Relaxed crystal structures

Ba4GeAs4 (P-43n), relaxed in HSE06:
{"group": "P-43n", "cell": {"a": 13.46}, "sites": [["Ba", "8e", 0.3568, 0.3568, 0.3568], ["Ba", "24i", 0.3568, 0.1304, 0.0975], ["Ge", "2a", 0, 0, 0], ["Ge", "6c", 0.25, 0.5, 0], ["As", "8e", 0.1061, 0.1061, 0.1061], ["As", "24i", 0.3854, 0.1045, 0.3504]]}

Cs5GeAs3 (Pnma), relaxed in HSE06:
{"group": "Pnma", "cell": {"a": 14.799, "b": 6.06, "c": 16.395}, "sites": [["Cs", "4c", 0.4547, 0.25, 0.8556], ["Cs", "4c", 0.8836, 0.25, 0.1857], ["Cs", "4c", 0.7284, 0.25, 0.7902], ["Cs", "4c", 0.9371, 0.25, 0.95], ["Cs", "4c", 0.6489, 0.25, 0.0447], ["Ge", "4c", 0.7609, 0.75, 0.9328], ["As", "4c", 0.6027, 0.75, 0.9087], ["As", "4c", 0.8675, 0.75, 0.8245], ["As", "4c", 0.8073, 0.75, 0.071]]}

Cs4KGeAs3 (Pnma), relaxed in HSE06:
{"group": "Pnma", "cell": {"a": 14.642, "b": 5.997, "c": 15.93}, "sites": [["Cs", "4c", 0.4565, 0.25, 0.8447], ["K", "4c", 0.8852, 0.25, 0.1856], ["Cs", "4c", 0.7283, 0.25, 0.7895], ["Cs", "4c", 0.94, 0.25, 0.9519], ["Cs", "4c", 0.6469, 0.25, 0.0468], ["Ge", "4c", 0.7676, 0.75, 0.9307], ["As", "4c", 0.609, 0.75, 0.9003], ["As", "4c", 0.8778, 0.75, 0.8211], ["As", "4c", 0.8078, 0.75, 0.075]]}

CsRb4GeAs3 (Pnma), relaxed in HSE06:
{"group": "Pnma", "cell": {"a": 16.399, "b": 5.543, "c": 15.226}, "sites": [["Cs", "4c", 0.4776, 0.25, 0.8708], ["Rb", "4c", 0.9148, 0.25, 0.1764], ["Rb", "4c", 0.7354, 0.25, 0.7637], ["Rb", "4c", 0.9329, 0.25, 0.9227], ["Rb", "4c", 0.7017, 0.25, 0.0486], ["Ge", "4c", 0.7861, 0.75, 0.9095], ["As", "4c", 0.6412, 0.75, 0.9012], ["As", "4c", 0.8697, 0.75, 0.7812], ["As", "4c", 0.8496, 0.75, 0.0493]]}

Cs5GeSb2As (Pnma), relaxed in HSE06:
{"group": "Pnma", "cell": {"a": 15.553, "b": 6.182, "c": 16.694}, "sites": [["Cs", "4c", 0.4496, 0.25, 0.849], ["Cs", "4c", 0.8734, 0.25, 0.1774], ["Cs", "4c", 0.7238, 0.25, 0.7885], ["Cs", "4c", 0.9389, 0.25, 0.9476], ["Cs", "4c", 0.6519, 0.25, 0.045], ["Ge", "4c", 0.7672, 0.75, 0.9329], ["Sb", "4c", 0.6033, 0.75, 0.9064], ["Sb", "4c", 0.8746, 0.75, 0.8129], ["As", "4c", 0.8137, 0.75, 0.0664]]}

Cs5GeSbAs2 (Pnma), relaxed in HSE06:
{"group": "Pnma", "cell": {"a": 15.02, "b": 6.195, "c": 16.367}, "sites": [["Cs", "4c", 0.4461, 0.25, 0.8476], ["Cs", "4c", 0.8691, 0.25, 0.1857], ["Cs", "4c", 0.7188, 0.25, 0.7959], ["Cs", "4c", 0.9396, 0.25, 0.9532], ["Cs", "4c", 0.6416, 0.25, 0.0438], ["Ge", "4c", 0.7568, 0.75, 0.9367], ["As", "4c", 0.6023, 0.75, 0.9103], ["Sb", "4c", 0.8725, 0.75, 0.8169], ["As", "4c", 0.8061, 0.75, 0.073]]}

Ag3Ge5As6 (I-43m), relaxed in HSE06:
{"group": "I-43m", "cell": {"a": 10.728}, "sites": [["Ag", "12e", 0.1896, 0, 0], ["Ge", "12d", 0.25, 0.5, 0], ["Ge", "8c", 0.2897, 0.2897, 0.2897], ["As", "24g", 0.1283, 0.1283, 0.3574]]}

Cs5GeBi2As (Pnma), relaxed in HSE06:
{"group": "Pnma", "cell": {"a": 15.73, "b": 6.238, "c": 16.867}, "sites": [["Cs", "4c", 0.4472, 0.25, 0.8493], ["Cs", "4c", 0.869, 0.25, 0.1746], ["Cs", "4c", 0.7236, 0.25, 0.7872], ["Cs", "4c", 0.9401, 0.25, 0.9472], ["Cs", "4c", 0.6539, 0.25, 0.0422], ["Ge", "4c", 0.7683, 0.75, 0.9324], ["Bi", "4c", 0.6007, 0.75, 0.9044], ["Bi", "4c", 0.8789, 0.75, 0.8096], ["As", "4c", 0.8139, 0.75, 0.0647]]}

Cs5GeSb2As (Pnma), relaxed in HSE06:
{"group": "Pnma", "cell": {"a": 15.575, "b": 6.114, "c": 17.353}, "sites": [["Cs", "4c", 0.4454, 0.25, 0.8555], ["Cs", "4c", 0.8993, 0.25, 0.1767], ["Cs", "4c", 0.7239, 0.25, 0.7817], ["Cs", "4c", 0.927, 0.25, 0.9384], ["Cs", "4c", 0.6519, 0.25, 0.0353], ["Ge", "4c", 0.7639, 0.75, 0.9177], ["Sb", "4c", 0.5988, 0.75, 0.8997], ["As", "4c", 0.8601, 0.75, 0.8136], ["Sb", "4c", 0.8142, 0.75, 0.0601]]}

Cs5GeSbAs2 (Pnma), relaxed in HSE06:
{"group": "Pnma", "cell": {"a": 17.105, "b": 5.869, "c": 15.975}, "sites": [["Cs", "4c", 0.479, 0.25, 0.8729], ["Cs", "4c", 0.9209, 0.25, 0.1665], ["Cs", "4c", 0.7327, 0.25, 0.76], ["Cs", "4c", 0.9316, 0.25, 0.918], ["Cs", "4c", 0.7019, 0.25, 0.0532], ["Ge", "4c", 0.7889, 0.75, 0.909], ["Sb", "4c", 0.6358, 0.75, 0.9027], ["As", "4c", 0.8642, 0.75, 0.7843], ["As", "4c", 0.8504, 0.75, 1.0414]]}

Cs5GeSbAs2 (Pnma), relaxed in HSE06:
{"group": "Pnma", "cell": {"a": 15.037, "b": 5.844, "c": 17.963}, "sites": [["Cs", "4c", 0.4447, 0.25, 0.8229], ["Cs", "4c", 0.885, 0.25, 0.1701], ["Cs", "4c", 0.72, 0.25, 0.7826], ["Cs", "4c", 0.9273, 0.25, 0.9468], ["Cs", "4c", 0.6214, 0.25, 0.0174], ["Ge", "4c", 0.7528, 0.75, 0.9146], ["As", "4c", 0.6013, 0.75, 0.8797], ["As", "4c", 0.8665, 0.75, 0.8234], ["Sb", "4c", 0.7931, 0.75, 0.0559]]}
